Relaxed structures: F-43m TaRuSb(110) on F-43m ZnS(110)

3 cells of TaRuSb(110) on 4 of ZnS(110), with [1-1-2] along [1-10]; the film is strained by +1.0% and +1.0% in the plane and −0.9% along its normal. The learned potential PET-MAD placed the film on the substrate, for up to three pairs of terminations. DFT then relaxed up to 6 Å on each side of the interface, with the rest of the substrate held and the rest of the film rigid, and the same atoms of each slab alone.

The interface (33 Ru, 40 S, 33 Sb, 33 Ta and 40 Zn atoms), relaxed in r2SCAN+rVV10:
179
Lattice="7.595 0 0 0 10.7409 0 0 0 56" pbc="T T F"
S 3.796 4.121 7.539
S 7.593 4.121 7.539
S 3.796 9.491 7.539
S 7.593 9.491 7.539
Zn 1.896 3.067 8.104
Zn 5.693 3.067 8.104
Zn 1.896 8.438 8.104
Zn 5.693 8.438 8.104
Zn 0.002 5.366 9.479
Zn 3.799 5.366 9.479
Zn 0.002 10.737 9.479
Zn 3.799 10.737 9.479
S 1.9 1.343 9.581
S 5.697 1.343 9.581
S 1.9 6.714 9.581
S 5.697 6.714 9.581
S 0.001 4.047 11.438
S 3.799 4.047 11.438
S 0.001 9.418 11.438
S 3.799 9.418 11.438
Zn 1.9 2.696 11.487
Zn 5.697 2.696 11.487
Zn 1.9 8.066 11.487
Zn 5.697 8.066 11.487
Zn 0 0 13.357
Zn 3.798 0 13.357
S 1.899 1.343 13.357
S 5.696 1.343 13.357
Zn 0 5.37 13.357
Zn 3.798 5.37 13.357
S 1.899 6.713 13.357
S 5.696 6.713 13.357
Zn 1.899 2.685 15.256
Zn 5.696 2.685 15.256
S 0 4.028 15.256
S 3.798 4.028 15.256
Zn 1.899 8.056 15.256
Zn 5.696 8.056 15.256
S 0 9.398 15.256
S 3.798 9.398 15.256
Zn 0 0 17.155
Zn 3.798 0 17.155
S 1.899 1.343 17.155
S 5.696 1.343 17.155
Zn 0 5.37 17.155
Zn 3.798 5.37 17.155
S 1.899 6.713 17.155
S 5.696 6.713 17.155
Zn 1.899 2.685 19.054
Zn 5.696 2.685 19.054
S 0 4.028 19.054
S 3.798 4.028 19.054
Zn 1.899 8.056 19.054
Zn 5.696 8.056 19.054
S 0 9.398 19.054
S 3.798 9.398 19.054
Zn 3.778 0.039 20.916
S 5.735 1.298 20.939
Zn 3.839 5.377 20.935
Zn 7.558 5.413 20.9
S 5.694 6.751 20.921
S 1.909 6.685 20.951
Zn 0.04 10.684 20.996
S 1.887 1.402 21.057
S 3.83 9.304 22.691
Zn 5.792 2.681 22.77
Zn 1.877 2.953 22.846
S 3.912 4.011 22.847
S 7.533 4.188 22.865
Zn 1.941 7.981 22.899
S 0.038 9.316 22.908
Zn 5.727 7.796 23.12
Zn 4.461 5.752 24.341
Zn 7.031 5.978 24.445
Zn 3.883 10.431 24.64
S 5.775 1.267 24.745
S 2.189 6.434 24.713
Zn 0.145 10.666 24.784
S 1.454 2.049 25.032
S 4.98 8.493 25.716
Ru 0.671 6.052 26.749
Ta 0.549 3.407 26.835
Sb 5.653 5.163 26.75
Sb 0.716 8.877 26.79
Ru 5.761 2.474 26.931
Ta 3.247 7.1 26.854
Ta 5.799 10.536 26.915
Sb 3.271 1.563 27.009
Ru 3.268 9.696 27.026
Sb 1.944 5.224 28.918
Ta 7.018 6.968 28.881
Sb 7.007 1.612 29.04
Ru 1.896 2.564 28.976
Ta 4.476 3.452 28.996
Ru 4.47 6.108 28.974
Ru 7.009 9.681 29.002
Ta 1.916 10.582 29.021
Sb 4.517 8.766 29.114
Sb 3.201 1.641 31.14
Ta 0.663 3.443 31.138
Sb 5.752 5.228 31.137
Ru 0.676 6.104 31.108
Ta 3.19 6.989 31.141
Sb 0.678 8.766 31.148
Ru 5.72 2.551 31.155
Ru 3.188 9.705 31.177
Ta 5.729 10.595 31.167
Sb 7.007 1.631 33.29
Ru 1.926 2.538 33.292
Ta 4.457 3.433 33.294
Sb 1.943 5.212 33.29
Ru 4.458 6.119 33.292
Ta 6.989 7.013 33.294
Sb 4.475 8.792 33.29
Ru 6.989 9.699 33.292
Ta 1.925 10.593 33.294
Sb 3.209 1.631 35.441
Ru 5.723 2.538 35.443
Ta 0.659 3.433 35.445
Sb 5.741 5.212 35.441
Ru 0.66 6.119 35.443
Ta 3.191 7.013 35.445
Sb 0.677 8.792 35.441
Ru 3.192 9.699 35.443
Ta 5.723 10.593 35.445
Sb 7.007 1.631 37.591
Ru 1.926 2.538 37.593
Ta 4.457 3.433 37.595
Sb 1.943 5.212 37.591
Ru 4.458 6.119 37.593
Ta 6.989 7.013 37.595
Sb 4.475 8.792 37.591
Ru 6.989 9.699 37.593
Ta 1.925 10.593 37.595
Sb 3.209 1.631 39.741
Ru 5.723 2.538 39.743
Ta 0.659 3.433 39.745
Sb 5.741 5.212 39.741
Ru 0.66 6.119 39.743
Ta 3.191 7.013 39.745
Sb 0.677 8.792 39.741
Ru 3.192 9.699 39.743
Ta 5.723 10.593 39.745
Sb 7.007 1.631 41.892
Ru 1.926 2.538 41.894
Ta 4.457 3.433 41.896
Sb 1.943 5.212 41.892
Ru 4.458 6.119 41.894
Ta 6.989 7.013 41.896
Sb 4.475 8.792 41.892
Ru 6.989 9.699 41.894
Ta 1.925 10.593 41.896
Ru 5.727 2.536 44.021
Ta 0.651 3.439 44.009
Ru 0.664 6.116 44.021
Ta 3.182 7.019 44.009
Ru 3.195 9.696 44.021
Ta 5.714 10.599 44.009
Sb 3.208 1.633 44.055
Sb 5.74 5.213 44.055
Sb 0.676 8.793 44.055
Sb 7.025 1.618 46.118
Sb 1.962 5.198 46.118
Sb 4.494 8.778 46.118
Ru 1.892 2.562 46.182
Ru 4.423 6.142 46.182
Ru 6.955 9.722 46.182
Ta 4.478 3.418 46.252
Ta 7.01 6.999 46.252
Ta 1.946 10.579 46.252
Ru 5.768 2.506 48.195
Ta 0.663 3.428 48.199
Ru 0.705 6.086 48.195
Ta 3.194 7.008 48.199
Ru 3.236 9.666 48.195
Ta 5.726 10.589 48.199
Sb 3.127 1.686 48.497
Sb 5.659 5.266 48.497
Sb 0.596 8.846 48.497

The strained slab of F-43m TaRuSb(110) alone (33 Ru, 33 Sb and 33 Ta atoms), relaxed in r2SCAN+rVV10:
99
Lattice="7.595 0 0 0 10.7409 0 0 0 35.84" pbc="T T F"
Sb 3.071 1.722 6.958
Sb 5.603 5.302 6.958
Sb 0.539 8.882 6.958
Ru 5.763 2.501 7.307
Ta 0.642 3.431 7.331
Ru 0.7 6.081 7.307
Ta 3.174 7.011 7.331
Ru 3.232 9.662 7.307
Ta 5.705 10.592 7.331
Ru 1.912 2.545 9.314
Ta 4.51 3.39 9.252
Ru 4.444 6.126 9.314
Ta 7.042 6.971 9.252
Ru 6.975 9.706 9.314
Ta 1.979 10.551 9.252
Sb 7.04 1.6 9.374
Sb 1.977 5.18 9.374
Sb 4.508 8.76 9.374
Sb 3.22 1.618 11.456
Ru 5.739 2.523 11.482
Ta 0.667 3.42 11.487
Sb 5.752 5.198 11.456
Ru 0.676 6.103 11.482
Ta 3.199 7 11.487
Sb 0.689 8.778 11.456
Ru 3.207 9.684 11.482
Ta 5.731 10.58 11.487
Sb 7.019 1.616 13.618
Ru 1.939 2.523 13.619
Ta 4.47 3.417 13.622
Sb 1.956 5.196 13.618
Ru 4.471 6.103 13.619
Ta 7.002 6.997 13.622
Sb 4.488 8.776 13.618
Ru 7.002 9.683 13.619
Ta 1.938 10.578 13.622
Sb 3.222 1.616 15.768
Ru 5.736 2.523 15.77
Ta 0.672 3.417 15.772
Sb 5.754 5.196 15.768
Ru 0.673 6.103 15.77
Ta 3.204 6.997 15.772
Sb 0.69 8.776 15.768
Ru 3.205 9.683 15.77
Ta 5.736 10.578 15.772
Sb 7.019 1.616 17.918
Ru 1.939 2.523 17.92
Ta 4.47 3.417 17.922
Sb 1.956 5.196 17.918
Ru 4.471 6.103 17.92
Ta 7.002 6.997 17.922
Sb 4.488 8.776 17.918
Ru 7.002 9.683 17.92
Ta 1.938 10.578 17.922
Sb 3.222 1.616 20.069
Ru 5.736 2.523 20.07
Ta 0.672 3.417 20.073
Sb 5.754 5.196 20.069
Ru 0.673 6.103 20.07
Ta 3.204 6.997 20.073
Sb 0.69 8.776 20.069
Ru 3.205 9.683 20.07
Ta 5.736 10.578 20.073
Sb 7.019 1.616 22.219
Ru 1.939 2.523 22.221
Ta 4.47 3.417 22.223
Sb 1.956 5.196 22.219
Ru 4.471 6.103 22.221
Ta 7.002 6.997 22.223
Sb 4.488 8.776 22.219
Ru 7.002 9.683 22.221
Ta 1.938 10.578 22.223
Ru 5.74 2.52 24.348
Ta 0.664 3.423 24.336
Ru 0.677 6.1 24.348
Ta 3.195 7.003 24.336
Ru 3.208 9.681 24.348
Ta 5.727 10.584 24.336
Sb 3.221 1.617 24.382
Sb 5.753 5.197 24.382
Sb 0.689 8.778 24.382
Sb 7.038 1.602 26.445
Sb 1.975 5.183 26.445
Sb 4.507 8.763 26.445
Ru 1.905 2.546 26.509
Ru 4.436 6.126 26.509
Ru 6.968 9.707 26.509
Ta 4.491 3.403 26.579
Ta 7.023 6.983 26.579
Ta 1.959 10.563 26.579
Ru 5.781 2.49 28.522
Ta 0.676 3.412 28.526
Ru 0.718 6.07 28.522
Ta 3.207 6.993 28.526
Ru 3.249 9.651 28.522
Ta 5.739 10.573 28.526
Sb 3.14 1.67 28.824
Sb 5.672 5.25 28.824
Sb 0.609 8.831 28.824
